Relaxed point defects in MgZn2O3 (P63mc)

Each is one defect in a periodic cell, named by the atoms that it adds and removes. Nearby atoms may have rearranged, and its site needn't be the most stable one. Unless it was free, the lattice is the bulk crystal's, which may come from another functional.

One interstitial Zn atom (Mg18O54Zn37, charge +2), relaxed in r2SCAN:
109
Lattice="9.7546 0 0 4.8773 8.4478 0 0 0 15.4782" pbc="T T T"
Mg 9.752 1.873 0.001
Mg 6.502 7.504 -0.001
O 3.362 1.94 1.887
O 6.403 1.937 1.889
O 4.881 4.573 1.891
O 9.754 1.794 2.05
O 8.127 4.69 1.97
O 11.378 4.682 1.968
O 6.435 7.546 2.047
O 9.747 7.511 1.966
O 13.052 7.532 2.027
Zn 1.821 1.048 2.387
Zn 7.934 1.027 2.398
Zn 4.863 6.355 2.4
Zn 4.88 0.917 2.593
Zn 3.235 3.764 2.595
Zn 6.52 3.761 2.595
Zn 9.75 3.758 2.585
Zn 8.134 6.561 2.584
Zn 11.355 6.555 2.577
Zn 0.018 0.01 3.606
O 1.568 0.905 4.531
O 8.204 0.9 4.52
O 4.883 6.654 4.521
O 4.885 0.942 4.571
O 3.259 3.759 4.572
O 6.509 3.757 4.573
O 9.759 3.777 4.563
O 8.151 6.563 4.562
O 11.366 6.561 4.556
Zn 3.266 1.885 5.208
Zn 6.506 1.883 5.206
Zn 4.885 4.693 5.206
Zn 8.137 4.698 5.219
Zn 11.387 4.697 5.217
Zn 9.761 7.512 5.216
Zn 9.765 2.019 5.333
Zn 6.63 7.445 5.333
Zn 12.892 7.446 5.319
O 3.24 1.868 7.162
O 6.522 1.868 7.16
O 9.756 1.88 7.237
O 4.878 4.711 7.161
O 8.134 4.694 7.182
O 11.38 4.694 7.181
O 6.509 7.507 7.237
O 9.755 7.505 7.18
O 13.003 7.505 7.227
Mg 1.633 0.942 7.819
Mg 4.882 0.938 7.761
Mg 8.127 0.938 7.816
Mg 3.254 3.754 7.761
Mg 6.505 3.756 7.76
Mg 9.758 3.773 7.809
Mg 4.879 6.567 7.816
Mg 8.147 6.56 7.808
Mg 11.367 6.562 7.804
O 4.881 0.942 9.726
O 3.257 3.754 9.727
O 6.503 3.754 9.726
O 1.626 0.937 9.771
O 8.138 0.936 9.769
O 9.757 3.75 9.759
O 4.88 6.577 9.769
O 8.127 6.574 9.759
O 11.387 6.573 9.756
Zn 3.259 1.881 10.367
Zn 6.506 1.88 10.365
Zn 9.76 1.88 10.408
Zn 4.882 4.694 10.366
Zn 8.131 4.694 10.368
Zn 11.386 4.694 10.368
Zn 6.509 7.51 10.408
Zn 9.759 7.513 10.367
Zn 13.008 7.509 10.405
O 3.24 1.867 12.349
O 6.509 1.869 12.345
O 4.875 4.696 12.347
O 8.138 4.695 12.344
O 11.362 4.692 12.342
O 9.747 7.491 12.341
O 9.752 1.866 12.39
O 6.496 7.506 12.391
O 13.001 7.502 12.388
Zn 4.875 0.921 12.896
Zn 3.236 3.756 12.898
Zn 6.512 3.755 12.901
Zn 1.624 0.933 12.969
Zn 8.123 0.931 12.962
Zn 9.749 3.75 12.955
Zn 4.871 6.562 12.962
Zn 8.126 6.562 12.954
Zn 11.365 6.559 12.951
O 4.881 0.92 14.877
O 3.239 3.763 14.878
O 6.518 3.761 14.88
O 11.38 6.567 14.947
O 1.633 0.94 14.986
O 8.125 0.936 14.975
O 9.753 3.741 14.953
O 4.876 6.564 14.976
O 8.121 6.571 14.952
Mg 3.288 1.896 15.378
Mg 6.474 1.893 15.381
Mg 4.879 4.656 15.383
Mg 8.127 4.689 15.458
Mg 11.381 4.686 15.456
Mg 9.752 7.51 15.455
Mg 12.998 7.501 15.466

One interstitial Zn atom (Mg18O54Zn37, charge +1, atomic moments summing to 0.6 μB), relaxed in r2SCAN:
109
Lattice="9.7546 0 0 4.8773 8.4478 0 0 0 15.4782" pbc="T T T"
O 3.355 1.936 1.885
O 6.408 1.934 1.889
O 4.881 4.579 1.89
O 9.752 1.824 2.016
O 8.127 4.69 1.973
O 11.381 4.684 1.97
O 6.46 7.533 2.014
O 9.748 7.513 1.969
O 13.033 7.521 2.002
Zn 1.807 1.043 2.414
Zn 7.946 1.025 2.426
Zn 4.867 6.367 2.425
Zn 4.879 0.921 2.613
Zn 3.239 3.761 2.614
Zn 6.517 3.76 2.615
Zn 9.752 3.758 2.604
Zn 8.133 6.565 2.603
Zn 11.359 6.557 2.597
Zn 0.012 0.007 3.632
O 1.577 0.909 4.556
O 4.881 0.941 4.59
O 8.185 0.905 4.552
O 3.257 3.755 4.59
O 6.504 3.754 4.592
O 9.756 3.779 4.584
O 4.879 6.634 4.551
O 8.153 6.557 4.584
O 11.358 6.556 4.58
Zn 3.258 1.88 5.213
Zn 6.506 1.879 5.212
Zn 4.881 4.694 5.212
Zn 8.131 4.693 5.226
Zn 11.388 4.692 5.224
Zn 9.758 7.514 5.223
Zn 9.76 2.009 5.334
Zn 6.621 7.446 5.334
Zn 12.895 7.444 5.326
O 3.246 1.873 7.183
O 6.516 1.871 7.182
O 4.881 4.705 7.182
O 8.134 4.695 7.201
O 11.381 4.693 7.2
O 9.758 7.506 7.2
O 13.002 7.505 7.248
O 9.758 1.884 7.253
O 6.512 7.505 7.253
Mg 1.637 0.942 7.804
Mg 4.881 0.939 7.76
Mg 8.127 0.941 7.804
Mg 3.257 3.756 7.76
Mg 6.507 3.754 7.761
Mg 9.758 3.773 7.802
Mg 4.879 6.565 7.804
Mg 8.148 6.562 7.802
Mg 11.369 6.561 7.8
O 4.881 0.942 9.731
O 3.257 3.755 9.731
O 6.504 3.754 9.731
O 1.63 0.939 9.761
O 8.135 0.939 9.762
O 9.758 3.756 9.757
O 4.882 6.573 9.762
O 8.133 6.571 9.757
O 11.385 6.572 9.756
Zn 3.259 1.881 10.361
Zn 6.506 1.88 10.36
Zn 9.761 1.882 10.378
Zn 4.882 4.693 10.361
Zn 8.131 4.693 10.361
Zn 11.387 4.694 10.362
Zn 6.511 7.511 10.378
Zn 9.76 7.513 10.362
Zn 13.01 7.51 10.379
O 3.242 1.868 12.339
O 6.507 1.87 12.337
O 4.875 4.695 12.338
O 8.137 4.694 12.334
O 11.366 4.693 12.334
O 9.75 7.493 12.333
O 9.752 1.87 12.359
O 6.499 7.505 12.359
O 13.001 7.503 12.36
Zn 1.62 0.932 12.947
Zn 4.875 0.922 12.896
Zn 8.126 0.932 12.944
Zn 3.237 3.755 12.897
Zn 6.511 3.756 12.899
Zn 9.75 3.75 12.946
Zn 4.873 6.566 12.944
Zn 8.127 6.563 12.945
Zn 11.369 6.562 12.945
O 1.632 0.94 14.948
O 4.88 0.919 14.868
O 8.123 0.938 14.943
O 9.754 3.745 14.931
O 3.238 3.763 14.869
O 6.52 3.762 14.872
O 4.877 6.562 14.943
O 8.123 6.57 14.931
O 11.38 6.568 14.928
Mg 3.283 1.892 15.388
Mg 6.475 1.892 15.392
Mg 4.878 4.658 15.393
Mg 9.753 1.874 15.472
Mg 8.129 4.691 15.469
Mg 11.38 4.688 15.467
Mg 6.503 7.505 15.471
Mg 9.752 7.507 15.466
Mg 13.001 7.503 15.463

O in place of one Mg atom (Mg17O55Zn36, charge -2), loosely relaxed in r2SCAN:
108
Lattice="9.7546 0 0 4.8773 8.4478 0 0 0 15.4782" pbc="T T T"
Mg 3.253 1.901 0.018
Mg 8.158 4.676 0.009
Mg 11.401 4.684 0.019
Mg 6.499 7.552 0.007
Mg 6.563 1.909 0.083
Mg 13.062 7.549 0.083
O 8.531 1.164 0.267
O 3.252 1.888 2.001
O 4.883 4.697 1.979
O 8.113 4.691 1.995
O 11.388 4.69 2.002
O 6.493 7.497 1.993
O 9.745 7.503 1.972
O 6.428 1.899 2.057
O 12.987 7.435 2.059
Zn 8.111 0.929 2.496
Zn 1.644 0.927 2.583
Zn 4.845 0.919 2.616
O 9.763 1.88 2.633
Zn 3.255 3.758 2.595
Zn 6.5 3.761 2.624
Zn 9.753 3.773 2.582
Zn 4.882 6.565 2.624
Zn 8.12 6.566 2.574
Zn 11.348 6.554 2.617
O 4.867 0.929 4.606
O 8.05 0.896 4.612
O 3.261 3.762 4.586
O 6.495 3.766 4.613
O 9.754 3.844 4.649
O 4.881 6.564 4.613
O 8.127 6.572 4.567
O 11.364 6.568 4.607
O 1.699 0.901 4.65
Zn 9.741 1.875 4.937
Zn 3.266 1.892 5.203
Zn 6.492 1.878 5.182
Zn 4.872 4.695 5.203
Zn 8.118 4.713 5.202
Zn 11.397 4.7 5.203
Zn 6.513 7.498 5.201
Zn 9.743 7.505 5.194
Zn 12.997 7.504 5.182
O 9.753 1.879 7.067
O 3.269 1.896 7.186
O 6.49 1.886 7.181
O 4.874 4.693 7.178
O 8.117 4.712 7.186
O 11.404 4.7 7.186
O 6.512 7.492 7.184
O 9.749 7.506 7.174
O 13.006 7.495 7.18
Mg 1.617 0.95 7.643
Mg 9.758 3.744 7.645
Mg 4.876 0.934 7.729
Mg 8.145 0.949 7.653
Mg 6.503 3.762 7.724
Mg 4.883 6.569 7.723
Mg 11.375 6.573 7.729
Mg 3.259 3.76 7.757
Mg 8.136 6.577 7.764
O 1.649 0.944 9.627
O 8.146 0.949 9.645
O 9.769 3.773 9.628
O 4.882 0.928 9.691
O 3.272 3.768 9.717
O 6.514 3.778 9.686
O 4.903 6.569 9.686
O 8.162 6.592 9.723
O 11.372 6.581 9.691
Zn 9.792 1.899 10.243
Zn 3.257 1.877 10.329
Zn 6.506 1.89 10.273
Zn 8.158 4.703 10.322
Zn 11.382 4.7 10.331
Zn 6.524 7.533 10.321
Zn 13.018 7.507 10.273
Zn 4.898 4.706 10.365
Zn 9.778 7.524 10.401
O 6.498 1.899 12.235
O 9.809 1.911 12.207
O 13.022 7.493 12.234
O 3.285 1.892 12.287
O 4.899 4.707 12.335
O 8.14 4.696 12.283
O 11.41 4.715 12.289
O 6.511 7.52 12.282
O 9.782 7.526 12.379
Zn 8.195 0.976 12.696
Zn 6.535 3.746 12.941
Zn 3.254 3.756 12.941
Zn 4.886 6.603 12.941
Zn 1.622 0.973 12.998
Zn 4.901 0.98 13.001
Zn 9.781 3.734 13.001
Zn 8.123 6.568 12.963
Zn 11.427 6.571 13.002
O 7.693 0.692 14.533
O 1.834 0.857 14.853
O 3.291 3.779 14.917
O 6.515 3.76 14.916
O 9.783 3.985 14.855
O 4.887 6.581 14.915
O 8.118 6.568 14.933
O 4.909 0.985 14.966
O 11.435 6.577 14.968
Mg 4.902 4.71 15.474
Mg 9.767 7.518 15.454

O in place of one Mg atom (Mg17O55Zn36, charge -1, atomic moments summing to 0.9 μB), loosely relaxed in r2SCAN:
108
Lattice="9.7546 0 0 4.8773 8.4478 0 0 0 15.4782" pbc="T T T"
Mg 3.228 1.89 0.008
Mg 6.467 1.947 0.047
Mg 8.146 4.681 0.016
Mg 11.379 4.671 0.009
Mg 13.048 7.445 0.05
Mg 6.498 7.535 0.015
O 8.744 1.282 0.223
O 3.263 1.884 1.988
O 6.477 1.879 2.003
O 4.884 4.698 1.977
O 8.117 4.694 1.996
O 11.392 4.701 1.989
O 6.496 7.5 1.995
O 9.754 7.509 1.964
O 12.993 7.487 2.006
Zn 1.656 0.924 2.605
Zn 4.863 0.925 2.614
Zn 8.136 0.943 2.556
O 9.778 1.892 2.585
Zn 3.251 3.755 2.601
Zn 6.503 3.756 2.625
Zn 9.757 3.79 2.606
Zn 4.878 6.57 2.624
Zn 8.129 6.572 2.588
Zn 11.361 6.565 2.615
O 4.885 0.937 4.594
O 8.072 0.907 4.604
O 3.268 3.765 4.586
O 6.5 3.759 4.603
O 4.879 6.569 4.603
O 8.135 6.577 4.575
O 11.381 6.58 4.596
O 1.701 0.908 4.65
O 9.763 3.841 4.651
Zn 9.759 1.884 4.995
Zn 3.279 1.894 5.206
Zn 6.504 1.878 5.205
Zn 4.882 4.699 5.207
Zn 8.119 4.713 5.205
Zn 11.409 4.71 5.206
Zn 6.514 7.498 5.204
Zn 9.753 7.511 5.199
Zn 13.005 7.512 5.205
O 9.751 1.878 7.081
O 3.274 1.894 7.185
O 6.499 1.885 7.191
O 4.881 4.697 7.182
O 8.118 4.709 7.185
O 11.405 4.706 7.185
O 6.509 7.496 7.183
O 9.756 7.511 7.176
O 13.009 7.505 7.191
Mg 4.881 0.937 7.74
Mg 1.622 0.951 7.65
Mg 8.148 0.952 7.695
Mg 9.761 3.749 7.65
Mg 3.263 3.762 7.748
Mg 6.505 3.763 7.738
Mg 4.884 6.572 7.736
Mg 8.136 6.578 7.748
Mg 11.38 6.577 7.74
O 1.64 0.943 9.634
O 9.764 3.766 9.634
O 4.882 0.932 9.706
O 8.136 0.945 9.687
O 3.268 3.765 9.711
O 6.508 3.767 9.705
O 4.891 6.57 9.704
O 8.151 6.585 9.71
O 11.377 6.58 9.706
Zn 3.249 1.878 10.315
Zn 6.497 1.889 10.3
Zn 9.789 1.898 10.25
Zn 8.155 4.702 10.312
Zn 11.379 4.693 10.314
Zn 6.522 7.53 10.312
Zn 13.014 7.502 10.299
Zn 4.888 4.7 10.357
Zn 9.765 7.516 10.371
O 9.782 1.894 12.228
O 3.261 1.889 12.281
O 6.499 1.886 12.288
O 4.879 4.695 12.332
O 8.131 4.691 12.278
O 11.395 4.698 12.28
O 6.502 7.514 12.278
O 13.012 7.503 12.287
O 9.76 7.512 12.352
Zn 8.168 0.962 12.695
Zn 3.24 3.749 12.939
Zn 6.52 3.764 12.925
Zn 4.894 6.581 12.925
Zn 8.109 6.56 12.95
Zn 1.613 0.96 12.971
Zn 4.864 0.956 12.952
Zn 9.766 3.734 12.972
Zn 11.39 6.551 12.952
O 7.819 0.761 14.697
O 1.783 0.854 14.845
O 9.758 3.944 14.844
O 4.891 0.966 14.928
O 3.276 3.77 14.918
O 6.507 3.773 14.906
O 4.894 6.567 14.905
O 8.113 6.565 14.923
O 11.41 6.573 14.928
Mg 4.89 4.702 15.474
Mg 9.75 7.508 15.452

O in place of one Zn atom (Mg18O55Zn35, charge +2), loosely relaxed in r2SCAN:
108
Lattice="9.7546 0 0 4.8773 8.4478 0 0 0 15.4782" pbc="T T T"
Mg 3.294 1.865 0.013
Mg 9.798 1.857 0.002
Mg 4.907 4.68 0.026
Mg 6.537 7.484 0.008
Mg 9.784 7.496 0.007
O 3.258 1.868 1.988
O 6.52 1.861 1.962
O 9.765 1.872 1.972
O 4.886 4.687 2.002
O 8.151 4.686 1.961
O 11.38 4.679 1.965
O 6.515 7.509 1.984
O 9.76 7.504 1.986
O 13.017 7.514 1.965
Zn 1.636 0.933 2.619
Zn 4.889 0.934 2.606
Zn 8.142 0.935 2.611
Zn 3.254 3.748 2.605
Zn 6.524 3.743 2.579
Zn 9.763 3.747 2.614
Zn 4.887 6.572 2.601
Zn 8.137 6.563 2.608
Zn 11.393 6.563 2.576
O 4.842 0.949 4.59
O 1.597 0.953 4.6
O 8.105 0.955 4.584
O 3.231 3.754 4.588
O 6.486 3.763 4.556
O 9.729 3.764 4.588
O 4.868 6.587 4.583
O 8.1 6.59 4.592
O 11.358 6.58 4.556
Zn 3.222 1.887 5.222
Zn 6.472 1.895 5.182
Zn 9.727 1.894 5.209
Zn 4.864 4.704 5.177
Zn 8.1 4.71 5.192
Zn 11.361 4.709 5.187
Zn 6.481 7.53 5.223
Zn 9.742 7.516 5.201
Zn 12.983 7.518 5.177
O 6.441 1.899 7.148
O 11.354 4.708 7.148
O 12.974 7.514 7.139
O 3.18 1.878 7.223
O 9.702 1.902 7.189
O 4.847 4.707 7.152
O 8.078 4.723 7.159
O 9.722 7.521 7.175
O 6.464 7.561 7.224
Mg 4.836 0.948 7.736
Mg 8.069 0.949 7.699
Mg 3.22 3.78 7.715
Mg 6.466 3.77 7.717
Mg 9.713 3.79 7.712
Mg 4.835 6.581 7.713
Mg 8.096 6.593 7.738
Mg 11.353 6.582 7.723
Mg 1.541 0.983 7.76
O 7.867 0.817 9.623
O 9.734 4.018 9.644
O 4.788 0.955 9.724
O 3.225 3.784 9.694
O 6.462 3.778 9.701
O 4.838 6.58 9.694
O 8.07 6.631 9.729
O 11.344 6.585 9.71
O 1.49 1.023 10.06
Zn 6.47 1.904 10.302
Zn 4.847 4.711 10.332
Zn 8.092 4.705 10.304
Zn 11.361 4.716 10.324
Zn 9.734 7.524 10.333
Zn 12.974 7.52 10.318
Zn 3.333 2.01 10.432
Zn 6.431 7.376 10.43
O 10.037 1.689 10.559
O 9.975 1.754 12.042
O 6.557 1.877 12.294
O 8.157 4.65 12.294
O 4.905 4.675 12.309
O 11.438 4.675 12.31
O 9.786 7.491 12.318
O 13.049 7.473 12.303
O 3.335 1.877 12.372
O 6.54 7.438 12.37
Zn 8.116 0.875 12.868
Zn 6.522 3.744 12.942
Zn 9.804 3.796 12.864
Zn 11.41 6.553 12.935
Zn 1.819 0.826 12.967
Zn 4.962 0.91 12.953
Zn 3.296 3.76 12.977
Zn 4.888 6.524 12.972
Zn 8.193 6.513 12.953
O 8.193 0.941 14.828
O 9.791 3.707 14.828
O 1.663 0.922 14.896
O 4.921 0.925 14.922
O 3.284 3.743 14.939
O 6.53 3.744 14.916
O 8.167 6.548 14.921
O 4.906 6.556 14.935
O 11.409 6.561 14.911
Mg 6.551 1.865 15.459
Mg 8.168 4.664 15.458
Mg 11.403 4.677 15.462
Mg 13.036 7.505 15.462

O in place of one Zn atom (Mg18O55Zn35, charge -2), loosely relaxed in r2SCAN:
108
Lattice="9.7546 0 0 4.8773 8.4478 0 0 0 15.4782" pbc="T T T"
Mg 3.253 1.893 0.019
Mg 6.484 1.888 0.015
Mg 4.873 4.707 0.017
Mg 8.111 4.715 0.011
Mg 11.372 4.721 0.025
Mg 6.496 7.51 0.011
Mg 12.987 7.508 0.008
O 9.733 1.896 1.823
O 3.253 1.901 1.991
O 6.47 1.9 1.985
O 4.872 4.708 1.985
O 8.095 4.721 1.982
O 11.378 4.724 1.995
O 6.49 7.507 1.983
O 9.742 7.523 1.967
O 12.99 7.505 1.982
Zn 1.575 0.972 2.506
Zn 8.135 0.969 2.511
Zn 9.732 3.74 2.512
Zn 4.864 0.943 2.618
Zn 3.243 3.777 2.606
Zn 6.491 3.766 2.62
Zn 4.863 6.583 2.609
Zn 8.122 6.589 2.614
Zn 11.36 6.594 2.626
O 1.6 0.958 4.499
O 8.108 0.955 4.503
O 9.736 3.784 4.505
O 4.862 0.949 4.588
O 3.233 3.787 4.576
O 6.487 3.771 4.592
O 4.848 6.585 4.578
O 8.115 6.591 4.584
O 11.349 6.605 4.596
Zn 9.73 1.904 5.135
Zn 3.216 1.894 5.166
Zn 6.504 1.881 5.205
Zn 4.86 4.713 5.211
Zn 8.127 4.706 5.204
Zn 11.347 4.713 5.19
Zn 6.478 7.542 5.176
Zn 9.724 7.531 5.244
Zn 12.985 7.551 5.201
O 3.22 1.915 7.119
O 9.73 1.927 7.068
O 6.475 7.514 7.131
O 6.49 1.888 7.163
O 4.863 4.706 7.176
O 8.104 4.72 7.164
O 11.365 4.73 7.153
O 9.722 7.535 7.214
O 12.992 7.531 7.159
Mg 3.223 3.776 7.736
Mg 1.56 0.964 7.762
Mg 4.839 0.977 7.788
Mg 8.163 0.972 7.797
Mg 6.494 3.763 7.756
Mg 9.74 3.764 7.766
Mg 4.858 6.598 7.76
Mg 8.088 6.597 7.799
Mg 11.367 6.603 7.785
O 2.379 0.682 9.53
O 0.799 0.725 9.625
O 7.992 0.841 9.679
O 3.241 3.784 9.71
O 6.482 3.751 9.728
O 9.755 3.882 9.661
O 4.81 6.465 9.715
O 11.359 6.571 9.748
O 4.948 0.968 9.754
O 8.09 6.511 9.767
Zn 8.163 4.618 10.347
Zn 11.325 4.676 10.333
Zn 9.714 7.519 10.309
Zn 13.017 7.532 10.333
Zn 6.601 1.881 10.359
Zn 3.412 2.001 10.438
Zn 4.875 4.659 10.371
Zn 6.416 7.416 10.369
O 11.386 4.706 12.344
O 9.735 7.516 12.331
O 12.997 7.493 12.348
O 3.266 1.909 12.389
O 6.489 1.889 12.361
O 4.872 4.689 12.366
O 8.113 4.694 12.357
O 6.49 7.497 12.35
Zn 1.645 0.924 12.921
Zn 4.887 0.931 12.947
Zn 8.112 0.924 12.91
Zn 9.755 3.777 12.918
Zn 4.859 6.576 12.948
Zn 8.12 6.565 12.932
Zn 11.363 6.578 12.926
O 9.757 1.877 12.969
Zn 3.233 3.788 12.978
Zn 6.506 3.752 12.953
O 4.867 0.952 14.933
O 6.489 3.767 14.942
O 4.867 6.576 14.937
O 8.116 6.583 14.925
O 11.366 6.583 14.922
O 1.694 0.908 14.968
O 8.047 0.906 14.965
O 3.246 3.779 14.959
O 9.747 3.855 14.97
Mg 9.744 1.891 15.183
Mg 9.741 7.521 15.47

O in place of one Zn atom (Mg18O55Zn35, charge -4), loosely relaxed in r2SCAN:
108
Lattice="9.7546 0 0 4.8773 8.4478 0 0 0 15.4782" pbc="T T T"
Mg 4.82 4.724 0.042
Mg 11.333 4.717 0.002
Mg 9.698 7.541 0.049
Mg 12.959 7.537 0
Mg 6.433 1.883 0.06
Mg 8.088 4.749 0.062
O 3.223 2.053 1.737
O 6.329 7.439 1.742
O 9.704 1.909 1.903
O 12.939 7.529 1.949
O 6.391 1.884 2.009
O 4.821 4.72 1.993
O 11.331 4.737 1.952
O 8.065 4.784 2.012
O 9.731 7.519 1.983
Zn 1.557 0.973 2.435
Zn 3.185 3.77 2.625
Zn 6.464 3.772 2.632
Zn 4.817 6.609 2.626
Zn 8.062 0.979 2.658
Zn 9.686 3.786 2.671
Zn 11.319 6.602 2.674
Zn 4.601 0.944 2.78
Zn 7.981 6.796 2.781
O 2.806 0.25 3.604
O 8.048 0.893 4.547
O 3.265 3.711 4.596
O 6.484 3.768 4.613
O 9.768 3.869 4.558
O 4.92 6.58 4.595
O 11.411 6.569 4.65
O 4.948 1.003 4.799
O 8.114 6.476 4.805
Zn 3.057 1.736 5.17
Zn 6.6 1.896 5.236
Zn 8.163 4.6 5.244
Zn 11.37 4.635 5.203
Zn 4.863 4.702 5.199
Zn 9.729 7.526 5.195
Zn 13.07 7.576 5.202
Zn 6.533 7.74 5.172
O 1.319 1.11 5.614
O 6.548 1.883 7.25
O 4.884 4.688 7.206
O 11.408 4.688 7.214
O 9.789 7.489 7.228
O 13.022 7.49 7.211
O 8.145 4.646 7.256
O 3.334 1.903 7.374
O 6.521 7.418 7.387
Mg 1.591 0.955 7.539
Mg 4.918 0.93 7.703
Mg 6.513 3.746 7.746
Mg 8.159 6.537 7.706
Mg 11.405 6.557 7.714
Mg 8.137 0.913 7.775
Mg 3.266 3.749 7.753
Mg 9.783 3.76 7.774
Mg 4.884 6.56 7.754
O 9.713 1.902 7.945
O 4.907 0.929 9.724
O 6.5 3.755 9.735
O 8.157 6.55 9.727
O 11.394 6.565 9.704
O 1.695 0.903 9.773
O 8.023 0.866 9.807
O 3.264 3.794 9.754
O 9.769 3.885 9.806
O 4.85 6.548 9.755
Zn 9.748 1.884 10.022
Zn 3.271 1.882 10.224
Zn 6.514 7.495 10.221
Zn 6.489 1.887 10.348
Zn 4.896 4.689 10.333
Zn 8.115 4.701 10.347
Zn 9.768 7.506 10.278
Zn 11.403 4.72 10.356
Zn 12.996 7.483 10.358
O 9.698 1.908 12.201
O 3.246 1.904 12.287
O 6.469 1.906 12.342
O 4.88 4.687 12.314
O 8.079 4.7 12.341
O 11.353 4.726 12.345
O 6.472 7.495 12.287
O 9.735 7.514 12.277
O 12.96 7.511 12.347
Zn 1.565 0.97 12.748
Zn 4.85 0.933 12.884
Zn 8.121 0.969 12.878
Zn 9.721 3.743 12.878
Zn 3.233 3.776 12.88
Zn 4.844 6.567 12.88
Zn 8.111 6.587 12.885
Zn 6.482 3.759 12.99
Zn 11.331 6.594 12.953
O 1.56 0.976 14.767
O 3.211 3.824 14.837
O 4.795 6.571 14.838
O 4.843 0.944 14.851
O 8.069 0.97 14.875
O 9.698 3.791 14.876
O 8.105 6.598 14.853
O 11.32 6.604 14.914
O 6.46 3.779 14.958
Mg 3.204 1.92 15.322
Mg 6.438 7.526 15.327
Mg 9.704 1.905 15.431

O in place of one Zn atom (Mg18O55Zn35, charge +1, atomic moments summing to 0.9 μB), loosely relaxed in r2SCAN:
108
Lattice="9.7546 0 0 4.8773 8.4478 0 0 0 15.4782" pbc="T T T"
Mg 3.293 1.864 0.02
Mg 9.798 1.855 0.011
Mg 4.907 4.678 0.036
Mg 6.536 7.479 0.018
Mg 9.784 7.494 0.018
O 3.255 1.87 1.982
O 6.518 1.863 1.959
O 9.763 1.873 1.969
O 4.883 4.689 1.999
O 8.148 4.689 1.958
O 11.378 4.681 1.96
O 6.511 7.509 1.981
O 9.757 7.507 1.982
O 13.016 7.516 1.96
Zn 1.633 0.932 2.624
Zn 4.884 0.936 2.616
Zn 8.137 0.935 2.62
Zn 3.249 3.748 2.614
Zn 6.52 3.744 2.589
Zn 9.759 3.748 2.622
Zn 4.883 6.572 2.614
Zn 8.133 6.564 2.618
Zn 11.389 6.564 2.582
O 1.599 0.955 4.606
O 4.842 0.951 4.599
O 8.107 0.956 4.594
O 3.232 3.756 4.598
O 6.486 3.766 4.567
O 9.728 3.766 4.596
O 4.869 6.589 4.597
O 8.102 6.593 4.602
O 11.36 6.582 4.563
Zn 3.222 1.887 5.221
Zn 6.472 1.895 5.181
Zn 9.728 1.893 5.206
Zn 4.863 4.705 5.178
Zn 8.098 4.711 5.188
Zn 11.361 4.711 5.18
Zn 6.482 7.532 5.222
Zn 9.743 7.517 5.198
Zn 12.983 7.519 5.176
O 12.977 7.515 7.149
O 3.18 1.878 7.232
O 6.444 1.902 7.158
O 9.704 1.903 7.197
O 4.846 4.711 7.164
O 8.078 4.727 7.166
O 11.357 4.711 7.154
O 9.724 7.524 7.183
O 6.466 7.569 7.234
Mg 4.837 0.952 7.732
Mg 8.071 0.951 7.693
Mg 3.221 3.779 7.708
Mg 6.466 3.773 7.712
Mg 9.715 3.792 7.695
Mg 4.84 6.586 7.708
Mg 8.096 6.597 7.733
Mg 11.354 6.585 7.717
Mg 1.541 0.988 7.769
O 7.866 0.821 9.62
O 9.731 4.029 9.63
O 4.788 0.957 9.718
O 3.225 3.784 9.69
O 6.462 3.778 9.697
O 4.838 6.581 9.691
O 8.069 6.632 9.722
O 11.346 6.587 9.703
O 1.497 1.023 10.055
Zn 6.464 1.906 10.303
Zn 4.848 4.712 10.322
Zn 8.083 4.711 10.303
Zn 11.366 4.719 10.316
Zn 9.732 7.525 10.324
Zn 12.976 7.519 10.311
Zn 3.332 2.005 10.424
Zn 6.434 7.385 10.42
O 10.036 1.689 10.559
O 9.973 1.751 12.055
O 6.563 1.872 12.295
O 8.165 4.641 12.293
O 4.907 4.671 12.301
O 11.437 4.673 12.301
O 9.786 7.489 12.311
O 13.05 7.469 12.298
O 3.335 1.873 12.367
O 6.544 7.432 12.364
Zn 8.131 0.874 12.866
Zn 6.524 3.741 12.94
Zn 9.811 3.774 12.858
Zn 11.411 6.552 12.931
Zn 1.816 0.822 12.963
Zn 4.963 0.908 12.951
Zn 3.296 3.756 12.971
Zn 4.891 6.522 12.967
Zn 8.195 6.507 12.95
O 8.193 0.939 14.826
O 9.79 3.703 14.822
O 1.663 0.918 14.892
O 4.919 0.922 14.916
O 3.284 3.742 14.93
O 6.53 3.742 14.91
O 8.168 6.545 14.915
O 4.905 6.552 14.927
O 11.408 6.558 14.903
Mg 6.549 1.862 15.469
Mg 8.168 4.662 15.467
Mg 11.401 4.674 15.469
Mg 13.035 7.503 15.47
